Relaxed point defects in SnO10H22Cl6 (P21/c)

Each is one defect in a periodic cell, named by the atoms that it adds and removes. Nearby atoms may have rearranged, and its site needn't be the most stable one. Unless it was free, the lattice is the bulk crystal's, which may come from another functional.

One Cl vacancy (Cl23H88O40Sn4, charge +1), relaxed in r2SCAN+rVV10:
155
Lattice="8.9122 -7.047 -0.0066 8.9122 7.047 -0.0066 0.5757 0 13.6509" pbc="T T T"
Sn 0.008 -0.001 0.002
Cl 6.635 0.924 0.296
Cl 15.566 0.931 0.301
Cl 9.886 -4.937 0.808
Cl 9.883 2.105 0.796
H 6.949 -2.843 1.056
H 6.937 4.231 1.082
H 12.174 0.034 1.332
H 3.275 0.086 1.331
O 13.059 2.905 1.281
O 4.138 2.956 1.366
H 5.101 -3.818 1.45
H 5.093 3.283 1.522
H 12.929 1.933 1.582
H 4.015 1.987 1.659
O 6.426 -3.096 1.844
H 12.42 3.533 1.824
H 12.405 -3.461 1.894
O 6.418 3.994 1.876
H 10.973 -2.041 2.015
H 11.055 5.014 2.014
O 12.58 0.529 2.075
O 3.678 0.553 2.092
Cl 8.854 -0.837 2.268
Cl 8.895 6.207 2.271
H 7.029 -3.638 2.42
H 4.436 -0.002 2.418
H 13.314 -0.035 2.446
H 7.018 3.453 2.457
O 11.624 -2.471 2.598
O 11.669 4.522 2.588
H 5.944 -1.687 2.732
H 8.677 2.121 2.742
H 8.713 -4.932 2.763
H 14.842 -1.669 2.78
O 5.528 -0.979 3.29
O 14.436 -0.958 3.343
O 8.123 -4.521 3.426
H 11.116 -2.747 3.397
H 11.392 0.72 3.389
H 2.559 0.753 3.414
O 8.118 2.559 3.413
H 11.123 4.224 3.355
H 4.871 -1.436 3.843
H 7.712 1.833 3.949
H 7.749 -5.267 3.956
H 13.841 -1.425 3.96
O 2.067 0.976 4.242
O 10.943 0.96 4.237
H 9.225 -3.602 4.3
H 15.548 -0.161 4.312
H 6.588 -0.094 4.292
H 9.221 3.439 4.263
Cl 13.738 2.557 4.376
Cl 4.772 2.745 4.542
O 9.935 -3.023 4.696
O 9.968 3.975 4.666
H 11.66 1.269 4.81
H 2.699 1.453 4.807
H 1.289 -0.012 4.906
H 10.107 -0.032 4.913
O 7.194 0.437 4.878
O 16.157 0.372 4.903
H 9.57 -1.619 5.129
H 9.657 5.428 5.113
H 8.499 -0.296 5.239
H 17.505 -0.331 5.239
H 10.349 -3.512 5.436
O 9.441 -0.645 5.428
H 10.307 3.469 5.424
O 9.543 6.392 5.42
H 15.661 0.539 5.722
H 6.67 0.711 5.657
Cl 3.821 -1.443 6.07
Cl 12.711 -1.358 6.063
Sn 13.688 3.444 6.528
Cl 7.019 4.46 6.526
Cl 6.908 -2.491 6.661
Sn 13.665 -3.508 6.821
Cl 11.402 -4.435 7.129
Cl 11.549 2.766 7.371
Cl 5.727 1.406 7.598
Cl 14.674 1.626 7.755
H 11.705 -0.723 7.973
H 2.809 -0.637 7.977
O 8.926 -6.438 8.232
O 8.934 0.635 8.226
H 8.039 3.508 8.196
H 8.114 -3.533 8.312
H 0.952 0.268 8.418
H 9.881 0.285 8.403
H 8.808 1.61 8.521
H 8.829 -5.474 8.553
H 6.803 -1.296 8.736
H 17.161 -0.019 8.745
H 15.707 -1.438 8.843
O 11.176 -0.452 8.75
O 2.318 -0.446 8.796
H 8.279 0.023 8.753
O 8.452 3.021 8.94
O 8.509 -4.047 9.038
Cl 13.64 -2.709 9.109
H 9.155 3.604 9.341
H 9.246 -3.489 9.43
O 7.429 -0.989 9.409
O 16.34 -0.962 9.408
H 2.9 0.147 9.355
H 11.78 0.067 9.351
H 10.688 -1.831 9.698
H 13.446 1.384 9.736
H 4.539 1.512 9.66
H 10.641 5.261 9.706
H 6.901 -0.72 10.204
H 15.849 -0.733 10.236
H 7.269 2.76 10.239
O 10.245 4.516 10.225
H 7.355 -4.302 10.302
O 10.3 -2.553 10.255
O 12.836 0.93 10.344
O 3.959 1.031 10.28
H 9.722 -2.114 10.909
H 12.41 1.644 10.885
H 3.545 1.727 10.858
H 9.663 4.928 10.895
O 6.738 -4.543 11.038
O 6.769 2.485 11.043
H 5.058 0.118 11.138
H 11.386 -3.428 11.214
H 13.961 0.001 11.226
H 11.299 3.614 11.188
Cl 9.525 -6.209 11.375
Cl 9.516 0.831 11.36
O 5.78 -0.48 11.486
O 14.722 -0.547 11.558
H 7.424 2.048 11.615
H 7.289 -5.003 11.696
H 5.952 -3.516 11.677
O 11.933 3.08 11.743
O 11.985 -3.981 11.787
H 5.997 3.472 11.759
H 5.414 -1.892 11.9
H 14.39 -1.977 11.997
H 13.243 3.83 12.042
H 13.314 -3.273 12.143
O 5.285 -2.873 12.164
H 6.203 -0.027 12.246
O 14.269 -2.946 12.293
H 15.123 -0.076 12.317
H 11.467 -4.228 12.579
H 11.45 2.84 12.56
Cl 8.482 -2.109 12.828
Cl 8.514 4.94 12.84
Cl 2.85 -0.928 13.335
Cl 11.724 -0.941 13.328
Sn 9.47 -0.002 13.643

One Cl vacancy (Cl23H88O40Sn4, charge -1), relaxed in r2SCAN+rVV10:
155
Lattice="8.9122 -7.047 -0.0066 8.9122 7.047 -0.0066 0.5757 0 13.6509" pbc="T T T"
Cl 6.642 0.922 0.239
Cl 15.573 0.966 0.241
Cl 9.904 2.131 0.71
Cl 9.894 -4.942 0.794
H 6.953 4.186 1.113
H 6.971 -2.811 1.238
H 12.209 0.057 1.419
O 4.165 2.861 1.4
O 13.094 2.952 1.445
H 3.319 -0.029 1.454
H 5.114 3.198 1.562
H 5.128 -3.764 1.656
H 4.044 1.894 1.72
H 12.971 1.983 1.735
H 12.419 -3.543 1.904
O 6.441 3.932 1.906
O 6.444 -3.069 2.018
H 11.006 -2.095 1.975
H 12.415 3.575 1.963
H 10.916 4.931 2.031
O 3.698 0.488 2.19
O 12.629 0.539 2.159
Cl 8.882 -0.773 2.27
Cl 8.836 6.24 2.259
H 13.354 -0.04 2.528
H 7.054 3.389 2.479
H 7.04 -3.622 2.599
O 11.633 -2.543 2.568
H 4.416 -0.066 2.616
O 11.595 4.54 2.606
H 14.849 -1.71 2.84
H 8.752 2.069 2.859
H 8.682 -5.012 2.966
H 5.893 -1.706 3.001
H 11.111 -2.784 3.376
O 14.433 -0.99 3.377
H 2.466 0.781 3.446
O 8.131 2.537 3.445
O 8.093 -4.497 3.547
O 5.52 -0.938 3.497
H 11.523 0.842 3.479
H 11.132 4.316 3.453
H 13.843 -1.436 4.014
H 7.731 1.836 4.025
H 7.647 -5.164 4.134
H 4.948 -1.299 4.211
O 1.932 1.095 4.213
O 10.954 1.103 4.241
H 9.23 3.531 4.345
H 9.232 -3.517 4.362
H 6.647 -0.08 4.409
H 15.456 -0.05 4.423
Cl 4.784 2.658 4.557
O 10.002 -2.967 4.672
O 9.949 4.104 4.715
Cl 13.665 2.83 4.752
H 1.15 0.061 4.915
H 10.195 0.097 4.916
H 2.595 1.414 4.851
H 11.523 1.6 4.859
O 7.258 0.476 4.97
O 16.054 0.482 5.007
H 9.574 5.499 5.141
H 9.669 -1.52 5.151
H 8.599 -0.241 5.325
H 17.376 -0.246 5.294
H 10.393 -3.436 5.436
O 9.56 -0.554 5.448
O 9.424 6.474 5.431
H 10.324 3.631 5.503
H 6.755 0.695 5.778
H 15.547 0.703 5.823
Cl 12.676 -1.441 5.975
Cl 3.669 -1.105 5.96
Cl 7.004 4.433 6.503
Cl 7.282 -2.513 6.649
Sn 4.745 3.521 6.823
Cl 11.396 -4.44 7.145
Sn 4.657 -3.4 7.134
Cl 11.052 2.598 7.12
Cl 14.685 1.165 7.741
Cl 5.738 1.437 7.673
H 11.637 -0.713 7.829
H 2.827 -0.638 7.794
H 8.091 -3.64 8.145
O 8.958 -6.5 8.204
O 8.864 0.607 8.194
H 7.98 3.455 8.216
H 9.826 0.286 8.296
H 0.999 0.225 8.357
H 8.819 -5.523 8.492
H 8.752 1.572 8.497
H 7.1 -1.567 8.613
O 11.13 -0.498 8.637
O 2.361 -0.491 8.658
H 17.224 -0.083 8.725
H 8.256 -0.04 8.744
H 15.773 -1.415 8.795
O 8.473 -4.124 8.925
O 8.37 2.994 8.987
Cl 13.617 -2.671 9.087
H 11.749 0.021 9.221
H 2.934 0.091 9.219
H 9.201 -3.557 9.292
H 9.135 3.549 9.293
O 7.509 -1.112 9.38
O 16.447 -1.097 9.422
H 13.482 1.131 9.432
H 10.702 5.212 9.535
H 10.666 -1.858 9.581
H 4.538 1.492 9.618
H 6.834 -0.866 10.053
O 10.29 4.521 10.119
H 7.344 -4.344 10.178
O 10.277 -2.554 10.175
H 15.93 -0.798 10.207
O 12.884 0.834 10.163
O 3.955 1.03 10.251
H 7.275 2.776 10.266
H 12.519 1.629 10.614
H 9.715 5.003 10.741
H 9.649 -2.083 10.753
H 3.534 1.738 10.802
O 6.798 -4.534 10.987
H 11.331 3.605 11.023
H 13.986 0.002 11.08
H 5.038 0.095 11.077
O 6.761 2.514 11.074
H 11.345 -3.389 11.16
Cl 9.535 0.781 11.33
Cl 9.563 -6.234 11.35
O 5.758 -0.515 11.408
O 14.723 -0.537 11.49
H 7.4 -4.953 11.624
H 5.988 -3.548 11.593
O 11.965 3.051 11.563
O 11.949 -3.938 11.736
H 7.399 2.075 11.661
H 5.414 -1.937 11.827
H 5.979 3.496 11.751
H 13.259 3.78 11.91
H 14.373 -1.939 11.953
H 13.286 -3.228 12.094
O 5.294 -2.918 12.081
H 6.222 -0.059 12.138
H 15.101 -0.023 12.231
O 14.238 -2.907 12.265
H 11.475 2.768 12.359
H 11.432 -4.191 12.526
Cl 8.511 4.954 12.828
Cl 8.506 -2.128 12.877
Cl 2.838 -0.945 13.356
Cl 11.764 -0.941 13.355
Sn 0.585 0.007 13.64
Sn 9.496 -0.001 13.625

One H vacancy (Cl24H87O40Sn4, charge -1), relaxed in r2SCAN+rVV10:
155
Lattice="8.9122 -7.047 -0.0066 8.9122 7.047 -0.0066 0.5757 0 13.6509" pbc="T T T"
Cl 15.571 0.9 0.287
Cl 6.681 0.984 0.268
Cl 9.912 -4.935 0.72
Cl 9.928 2.112 0.771
H 6.998 -2.905 1.186
H 6.97 4.247 1.175
H 3.383 0.01 1.258
H 12.224 -0.017 1.446
O 4.187 2.919 1.394
O 13.121 2.875 1.413
H 5.163 -3.858 1.615
H 5.129 3.266 1.583
H 4.082 1.931 1.65
H 12.973 1.917 1.727
H 12.416 -3.526 1.913
H 12.455 3.536 1.912
O 6.489 -3.161 1.977
H 10.945 -2.137 1.994
O 3.774 0.494 2.011
O 6.448 3.978 1.955
H 11.053 4.985 1.975
O 12.608 0.485 2.191
Cl 8.946 6.22 2.24
Cl 8.867 -0.8 2.263
H 4.471 -0.084 2.422
H 7.048 3.411 2.516
H 7.113 -3.71 2.56
O 11.587 -2.566 2.584
H 13.345 -0.071 2.589
O 11.68 4.522 2.556
H 8.775 -4.96 2.838
H 8.684 2.007 2.791
H 5.945 -1.78 2.857
H 14.846 -1.665 2.926
H 2.481 0.79 3.328
H 11.075 -2.829 3.39
O 5.531 -1.03 3.36
O 14.451 -0.916 3.431
O 8.108 2.469 3.426
H 11.147 4.262 3.361
O 8.169 -4.511 3.453
H 11.454 0.692 3.483
H 4.91 -1.443 3.992
H 7.702 1.76 3.985
H 7.798 -5.282 4.077
O 2.044 1.136 4.131
H 13.933 -1.314 4.155
H 9.2 -3.628 4.264
H 6.591 -0.166 4.343
O 10.932 0.932 4.288
H 9.323 3.399 4.266
H 15.656 0.109 4.419
H 2.771 1.548 4.626
Cl 4.821 2.703 4.552
Cl 13.643 2.659 4.589
O 10.065 3.967 4.585
O 9.932 -3.054 4.673
O 7.196 0.377 4.922
O 16.259 0.695 4.917
H 11.56 1.401 4.865
H 10.132 -0.07 4.956
H 9.595 -1.687 5.136
H 1.222 -0.014 5.143
H 17.021 0.137 5.241
H 8.524 -0.368 5.287
H 9.652 5.563 5.285
H 10.334 -3.566 5.402
H 10.461 3.517 5.356
O 9.468 -0.708 5.453
H 6.676 0.629 5.71
O 9.54 6.456 5.671
Cl 3.827 -1.417 6.023
Cl 12.644 -1.422 6.03
Cl 7.026 -2.629 6.549
Cl 6.976 4.491 6.522
Sn 13.652 -3.516 6.827
Sn 13.663 3.507 6.854
Cl 11.412 -4.464 7.137
Cl 11.361 2.653 7.188
Cl 5.744 1.427 7.64
Cl 14.565 1.441 7.743
H 2.664 -0.705 7.829
H 11.682 -0.692 7.927
O 8.853 -6.351 8.203
O 8.901 0.637 8.172
H 8.015 3.515 8.176
H 7.995 -3.522 8.263
H 0.882 0.334 8.311
H 9.85 0.301 8.342
H 8.748 -5.399 8.547
H 8.777 1.609 8.467
H 15.736 -1.416 8.749
O 2.196 -0.459 8.652
O 11.158 -0.437 8.713
H 8.243 0.008 8.697
H 17.123 0.046 8.691
H 6.817 -1.427 8.817
O 8.419 3.025 8.923
O 8.394 -3.985 9.03
Cl 13.607 -2.687 9.113
Cl 4.704 -2.607 9.123
H 2.837 0.051 9.212
H 11.761 0.101 9.299
H 9.153 3.592 9.295
H 9.134 -3.42 9.382
O 7.459 -0.973 9.392
O 16.359 -1.002 9.37
H 4.522 1.366 9.572
H 13.425 1.351 9.57
H 10.635 5.23 9.582
H 10.672 -1.802 9.655
O 10.28 -2.516 10.22
H 15.827 -0.765 10.166
H 6.951 -0.718 10.2
O 3.945 0.934 10.231
H 7.281 2.781 10.223
O 10.25 4.518 10.158
H 7.26 -4.264 10.305
O 12.847 0.953 10.259
H 3.545 1.666 10.765
H 12.463 1.705 10.776
H 9.667 4.973 10.794
H 9.712 -2.066 10.873
O 6.785 2.521 11.038
O 6.751 -4.525 11.114
H 11.375 -3.428 11.136
H 13.955 0.044 11.123
H 5.058 0.051 11.116
H 11.353 3.649 11.106
Cl 9.499 -6.248 11.341
Cl 9.544 0.83 11.348
O 5.799 -0.497 11.503
O 14.69 -0.524 11.493
H 7.439 2.097 11.619
H 7.39 -4.961 11.703
O 11.976 -3.986 11.704
O 11.952 3.104 11.688
H 5.988 3.506 11.725
H 5.968 -3.536 11.77
H 14.354 -1.947 11.943
H 5.442 -1.927 11.964
H 13.291 -3.261 12.068
H 13.269 3.833 12.072
O 14.238 -2.918 12.243
H 6.191 0.004 12.245
H 15.104 -0.034 12.233
O 5.304 -2.888 12.275
H 11.457 -4.243 12.493
H 11.427 2.853 12.473
Cl 8.493 -2.086 12.849
Cl 8.511 4.912 12.841
Cl 2.852 -0.942 13.265
Cl 11.75 -0.949 13.338
Sn 9.504 0.012 13.634
Sn 9.503 7.031 13.627

One interstitial Cl atom (Cl25H88O40Sn4, charge +1), relaxed in r2SCAN+rVV10:
157
Lattice="8.9122 -7.047 -0.0066 8.9122 7.047 -0.0066 0.5757 0 13.6509" pbc="T T T"
Sn 8.927 0.024 0.042
Cl 15.563 0.93 0.309
Cl 6.667 0.935 0.37
Cl 9.893 -4.94 0.789
Cl 9.915 2.128 0.859
H 6.914 -2.793 1.05
H 6.979 4.144 1.008
H 3.294 0.043 1.292
O 4.152 2.912 1.326
H 12.156 0.103 1.374
O 13.067 2.938 1.402
H 5.111 -3.769 1.543
H 5.111 3.229 1.468
H 4.021 1.935 1.614
H 12.947 1.969 1.698
O 6.455 3.932 1.807
H 12.429 -3.51 1.863
O 6.418 -3.037 1.857
H 12.423 3.575 1.927
H 11.043 -2.035 2.026
H 11.017 5.026 2.042
O 3.678 0.53 2.051
O 12.594 0.54 2.134
Cl 8.894 6.17 2.224
Cl 8.918 -0.842 2.303
H 7.043 -3.569 2.424
H 13.341 -0.052 2.424
H 4.427 -0.015 2.418
H 7.051 3.41 2.412
O 11.652 -2.526 2.606
H 14.896 -1.728 2.627
O 11.657 4.582 2.626
H 8.734 -4.813 2.658
H 5.948 -1.651 2.749
H 8.727 2.156 2.778
O 14.46 -1.043 3.207
O 8.136 -4.442 3.338
O 5.546 -0.931 3.304
H 2.47 0.742 3.324
H 11.102 -2.817 3.371
O 8.135 2.58 3.431
H 11.13 4.305 3.415
H 11.506 0.779 3.48
H 7.748 -5.221 3.812
H 13.866 -1.554 3.784
H 4.921 -1.382 3.899
H 7.744 1.842 3.962
H 15.542 -0.141 4.093
O 1.973 1.013 4.135
H 9.196 -3.572 4.254
H 6.658 -0.107 4.265
O 11.028 1.013 4.313
H 9.222 3.491 4.302
Cl 4.794 2.53 4.515
O 9.928 -3.04 4.684
O 16.114 0.442 4.672
H 2.639 1.427 4.711
Cl 13.755 2.843 4.677
O 9.95 4.055 4.696
H 1.198 0.038 4.84
O 7.265 0.417 4.862
H 11.676 1.466 4.877
H 10.191 0.011 4.955
H 9.624 -1.585 5.129
H 9.595 5.485 5.109
H 8.565 -0.276 5.223
H 17.427 -0.273 5.153
H 10.288 -3.578 5.414
O 9.51 -0.62 5.435
H 15.534 0.743 5.389
O 9.455 6.463 5.379
H 10.328 3.566 5.452
H 6.756 0.608 5.672
Cl 12.543 -1.659 5.819
Cl 3.692 -1.161 5.975
Cl 6.957 4.337 6.423
Cl 6.984 -2.395 6.605
Sn 4.682 -3.161 6.849
Cl 13.662 0.029 6.832
Sn 4.83 3.222 6.816
Cl 11.443 -4.607 7.063
Cl 11.461 2.775 7.232
Cl 5.826 1.216 7.674
Cl 14.768 1.717 7.852
H 2.723 -0.555 7.961
O 8.88 -6.377 8.224
H 8.092 3.521 8.176
H 8.113 -3.418 8.287
H 11.794 -0.74 8.286
O 8.972 0.624 8.281
H 0.915 0.325 8.431
H 8.769 -5.415 8.542
H 9.909 0.308 8.505
H 8.833 1.604 8.54
H 17.119 0.036 8.705
H 15.642 -1.43 8.802
O 2.22 -0.369 8.776
H 8.31 0.007 8.824
H 6.858 -1.371 8.946
O 8.472 3.039 8.935
O 8.475 -3.968 9.008
Cl 13.582 -2.791 8.983
O 11.214 -0.421 8.994
Cl 4.703 -2.463 9.15
H 9.192 3.61 9.333
H 9.213 -3.444 9.439
O 16.293 -0.969 9.357
H 2.834 0.148 9.372
O 7.529 -0.967 9.523
H 11.791 0.163 9.568
H 4.578 1.406 9.741
H 10.661 5.259 9.666
H 10.665 -1.801 9.875
H 13.47 1.571 9.884
H 15.819 -0.739 10.194
H 7.287 2.778 10.213
O 10.265 4.527 10.204
H 7.305 -4.204 10.319
O 10.285 -2.584 10.349
H 7.036 -0.701 10.338
O 3.955 0.953 10.337
O 12.862 1.071 10.456
H 3.559 1.671 10.9
H 9.672 4.958 10.85
H 9.693 -2.219 11.039
H 12.421 1.764 11.019
O 6.774 2.488 11.007
O 6.739 -4.493 11.073
H 11.387 -3.464 11.246
H 5.074 0.049 11.23
H 11.344 3.689 11.22
H 13.972 0.066 11.254
Cl 9.487 -6.178 11.357
Cl 9.524 0.896 11.432
O 14.722 -0.523 11.539
O 5.82 -0.494 11.608
H 7.429 2.044 11.575
H 7.333 -4.986 11.666
H 6.01 3.484 11.72
O 12.014 -4.004 11.805
H 5.959 -3.499 11.804
O 11.934 3.165 11.828
H 14.389 -1.962 11.963
H 5.465 -1.892 12.048
H 13.323 -3.276 12.12
H 13.277 3.868 12.18
O 5.324 -2.868 12.339
O 14.278 -2.934 12.251
H 15.156 -0.087 12.304
H 6.2 -0.003 12.367
H 11.521 -4.252 12.614
H 11.405 2.953 12.623
Cl 8.512 4.942 12.79
Cl 8.502 -2.073 12.871
Cl 2.838 -0.901 13.289
Cl 11.754 -0.911 13.346
Sn 0.574 -0.001 13.625

One interstitial Cl atom (Cl25H88O40Sn4, charge -1), relaxed in r2SCAN+rVV10:
157
Lattice="8.9122 -7.047 -0.0066 8.9122 7.047 -0.0066 0.5757 0 13.6509" pbc="T T T"
Cl 6.543 0.993 0.22
Cl 15.891 1.408 0.158
Cl 13.917 -1.143 0.585
Cl 10.16 -4.892 0.766
Cl 9.792 2.135 0.766
H 6.88 -2.796 1.091
H 3.339 0.101 1.365
O 13.019 2.928 1.406
H 6.861 4.446 1.432
H 5.049 -3.764 1.55
O 4.274 2.984 1.453
H 12.843 0.033 1.607
H 4.116 2.031 1.745
H 5.207 3.32 1.713
H 12.926 1.972 1.83
H 12.5 -3.409 1.898
O 6.39 -3.036 1.904
H 11.188 -1.907 1.866
H 12.376 3.582 1.889
H 10.955 5.07 2.028
O 3.72 0.548 2.148
O 6.49 4.001 2.215
Cl 8.875 6.366 2.218
Cl 8.725 -0.774 2.28
H 7.006 -3.606 2.439
O 12.706 0.659 2.394
O 11.67 -2.415 2.541
H 4.439 -0.036 2.511
H 7.18 3.435 2.641
O 11.592 4.61 2.601
H 8.69 -4.966 2.686
H 5.933 -1.694 2.831
H 8.795 2.011 2.866
H 13.441 0.316 2.963
H 14.843 -1.54 3.109
H 11.031 -2.677 3.241
O 8.136 -4.506 3.345
O 5.522 -0.984 3.394
H 2.553 0.752 3.389
H 11.081 4.335 3.4
H 11.439 0.76 3.49
O 8.238 2.464 3.527
O 14.558 -0.829 3.735
H 7.79 -5.208 3.953
H 4.914 -1.441 4.003
H 7.795 1.749 4.052
H 9.215 -3.591 4.185
O 2.06 0.999 4.213
H 6.582 -0.121 4.349
O 10.882 0.993 4.282
H 9.271 3.429 4.346
H 13.951 -1.252 4.371
H 15.65 -0.013 4.536
O 9.93 -3.021 4.59
Cl 4.735 2.674 4.552
Cl 13.71 2.703 4.563
O 9.975 4.037 4.718
H 2.717 1.457 4.766
H 1.327 0.013 4.924
H 10.106 -0.016 4.917
O 7.187 0.409 4.942
H 11.486 1.427 4.907
O 16.304 0.566 5.044
H 9.578 -1.631 5.084
H 9.656 5.474 5.159
H 10.348 -3.529 5.312
H 8.504 -0.335 5.279
H 17.559 -0.214 5.346
O 9.454 -0.673 5.425
H 10.408 3.567 5.459
O 9.59 6.44 5.474
H 6.662 0.671 5.723
H 15.84 0.853 5.854
Cl 3.789 -1.423 6.033
Cl 12.55 -1.444 6.041
Cl 7.025 -2.627 6.543
Cl 6.919 4.502 6.473
Sn 13.591 -3.544 6.801
Sn 13.666 3.514 6.839
Cl 11.334 -4.492 7.104
Cl 11.401 2.582 7.136
Cl 5.699 1.411 7.594
Cl 14.617 1.397 7.648
H 2.73 -0.717 7.877
H 11.639 -0.74 7.974
H 8.101 3.558 8.026
O 8.889 0.602 8.132
O 8.852 -6.444 8.193
H 8.028 -3.55 8.272
H 0.892 0.265 8.341
H 9.833 0.255 8.342
H 8.792 1.587 8.379
H 8.75 -5.486 8.527
O 2.22 -0.47 8.674
O 11.115 -0.456 8.749
H 8.215 0.005 8.674
H 17.119 -0.045 8.733
H 6.788 -1.429 8.786
H 15.715 -1.448 8.816
O 8.487 3.042 8.761
O 8.418 -4.057 9.012
Cl 4.69 -2.686 9.104
Cl 13.562 -2.704 9.051
H 2.833 0.068 9.249
H 9.177 3.601 9.222
H 11.724 0.099 9.321
H 9.143 -3.498 9.412
O 7.424 -0.977 9.365
O 16.367 -1.024 9.4
H 4.556 1.365 9.615
H 10.634 5.209 9.633
H 10.598 -1.81 9.73
H 13.426 1.397 9.701
H 7.274 2.624 9.908
H 15.865 -0.79 10.231
H 6.918 -0.746 10.183
O 3.928 0.918 10.212
O 10.234 4.475 10.164
H 7.251 -4.361 10.275
O 10.227 -2.555 10.266
O 12.784 0.934 10.269
O 6.772 2.247 10.671
H 3.506 1.632 10.757
H 12.387 1.632 10.847
H 9.664 4.903 10.837
O 6.639 -4.63 11.001
H 9.662 -2.15 10.953
H 11.372 -3.443 11.15
H 13.935 -0.142 11.092
H 5.013 -0.023 11.11
H 7.462 1.817 11.214
H 11.302 3.586 11.155
Cl 9.689 -6.175 11.25
Cl 9.44 0.857 11.312
O 14.7 -0.681 11.401
H 6.031 3.211 11.42
O 5.755 -0.577 11.477
H 7.171 -5.107 11.668
O 11.989 -4.014 11.681
H 5.906 -3.632 11.685
H 14.464 -2.237 11.74
O 11.895 3.048 11.746
H 13.372 -3.469 11.923
H 5.406 -2.018 11.943
O 5.445 3.841 12.011
H 13.225 3.753 12.089
O 5.274 -2.982 12.239
H 6.135 -0.092 12.238
H 14.765 -0.554 12.395
H 11.527 -4.23 12.519
H 11.371 2.816 12.54
Cl 8.311 -2.08 12.817
Cl 8.609 5.074 12.797
Cl 11.506 -0.96 13.289
Cl 2.923 -0.896 13.337
Sn 9.587 -6.918 13.563
Sn 9.357 0.019 13.626

One interstitial H atom (Cl24H89O40Sn4, charge -1), relaxed in r2SCAN+rVV10:
157
Lattice="8.9122 -7.047 -0.0066 8.9122 7.047 -0.0066 0.5757 0 13.6509" pbc="T T T"
Sn 17.8 0.013 -0.011
Cl 11.84 -1.524 0.09
Cl 6.551 0.935 0.261
Cl 15.535 0.903 0.3
Cl 9.872 -4.899 0.758
H 12.67 -3.233 0.757
H 6.933 -2.825 0.897
Cl 9.975 2.444 0.998
H 6.921 4.195 1.095
H 3.295 0.341 1.162
H 12.289 -0.034 1.445
O 13.095 2.931 1.369
H 5.152 -3.788 1.491
O 13.055 -3.779 1.515
H 3.968 2.235 1.551
O 6.428 -3.01 1.725
H 12.929 1.97 1.682
H 5.225 3.538 1.665
O 3.696 0.828 1.914
H 12.487 3.587 1.882
O 6.421 4.004 1.918
H 11.162 5.07 1.94
H 4.477 0.288 2.22
O 12.584 0.562 2.183
Cl 8.879 6.274 2.293
H 7.055 -3.443 2.35
H 5.949 -1.465 2.549
Cl 8.874 -1.098 2.521
H 7.014 3.404 2.489
H 11.94 -2.903 2.553
H 10.623 -1.843 2.593
H 13.339 0.087 2.607
H 8.692 2.292 2.62
O 11.779 4.717 2.605
H 8.713 -4.83 2.752
H 14.907 -1.592 2.938
O 11.392 -2.296 3.11
O 5.49 -0.8 3.119
H 2.518 0.828 3.304
O 8.084 2.605 3.339
H 11.197 4.392 3.33
O 8.154 -4.415 3.437
H 11.337 0.771 3.439
O 14.501 -0.891 3.496
H 4.811 -1.309 3.599
H 7.754 1.815 3.832
H 10.89 -2.768 3.906
H 7.759 -5.157 3.958
H 13.945 -1.342 4.16
H 6.613 -0.077 4.204
O 2.09 1.021 4.169
H 9.226 3.515 4.201
O 10.889 0.98 4.295
H 9.176 -3.628 4.403
H 15.605 -0.01 4.414
Cl 4.743 2.713 4.526
Cl 13.68 2.656 4.513
O 9.958 4.063 4.599
H 2.794 1.417 4.712
O 7.196 0.446 4.819
O 9.898 -3.112 4.888
H 1.301 0.003 4.878
H 11.568 1.399 4.851
H 10.104 0.02 4.973
O 16.234 0.526 4.971
H 9.654 5.464 5.08
H 9.529 -1.541 5.282
H 8.487 -0.26 5.27
H 17.533 -0.239 5.271
H 10.358 3.543 5.326
O 9.567 6.436 5.406
O 9.427 -0.58 5.532
H 10.256 -3.645 5.63
H 6.641 0.713 5.575
H 15.736 0.789 5.772
Cl 3.81 -1.406 5.974
Cl 12.615 -1.44 6.047
Cl 6.958 4.516 6.422
Cl 7.009 -2.657 6.48
Sn 13.648 -3.527 6.818
Sn 13.645 3.511 6.78
Cl 11.363 2.636 7.079
Cl 11.421 -4.533 7.169
Cl 5.752 1.423 7.553
Cl 14.578 1.383 7.604
H 2.723 -0.755 7.89
H 11.716 -0.675 8.01
H 8.115 3.572 8.04
O 8.874 0.607 8.104
O 8.882 -6.418 8.192
H 8.001 -3.541 8.243
H 9.815 0.291 8.335
H 0.917 0.282 8.358
H 8.755 1.574 8.403
H 8.761 -5.448 8.511
H 8.223 -0.013 8.646
O 2.224 -0.489 8.688
H 17.139 -0.012 8.707
H 15.727 -1.451 8.788
H 6.73 -1.423 8.832
O 11.147 -0.422 8.76
O 8.438 3.04 8.791
O 8.412 -4.05 8.97
Cl 4.7 -2.699 9.064
Cl 13.638 -2.696 9.079
O 7.446 -1.009 9.343
H 2.861 0.022 9.261
H 9.163 3.547 9.254
H 9.137 -3.482 9.366
O 16.371 -1.015 9.371
H 11.712 0.114 9.38
H 4.58 1.286 9.598
H 10.581 -1.796 9.718
H 10.635 5.168 9.662
H 13.486 1.396 9.921
H 7.25 2.703 10.008
O 10.254 -2.593 10.203
H 7.048 -0.795 10.221
H 15.869 -0.798 10.199
O 3.967 0.858 10.224
O 10.235 4.438 10.195
H 7.19 -4.359 10.251
O 12.835 0.887 10.437
H 3.546 1.595 10.74
O 6.808 2.335 10.813
H 9.638 4.869 10.835
H 9.67 -2.283 10.937
O 6.627 -4.682 10.992
H 11.393 -3.48 11.036
H 12.381 1.556 11.006
Cl 9.517 1.037 11.098
H 13.975 -0.175 11.237
H 5.122 -0.029 11.175
H 7.545 1.877 11.281
H 11.303 3.526 11.267
Cl 9.482 -6.252 11.352
O 14.766 -0.71 11.508
O 5.852 -0.588 11.54
H 6.102 3.194 11.548
H 7.258 -5.053 11.634
O 11.965 -4.072 11.606
H 5.897 -3.603 11.73
H 14.474 -2.236 11.941
O 11.923 3.064 11.886
H 13.386 -3.467 11.953
H 5.467 -1.988 11.974
O 5.439 3.828 12.149
H 13.225 3.783 12.126
O 5.287 -2.957 12.26
H 15.133 -0.27 12.3
H 6.263 -0.104 12.298
H 11.428 -4.255 12.401
Cl 8.406 -2.373 12.638
H 11.419 2.887 12.716
Cl 8.503 4.928 12.891
Cl 2.838 -0.871 13.341
Sn 9.588 -0.021 13.574
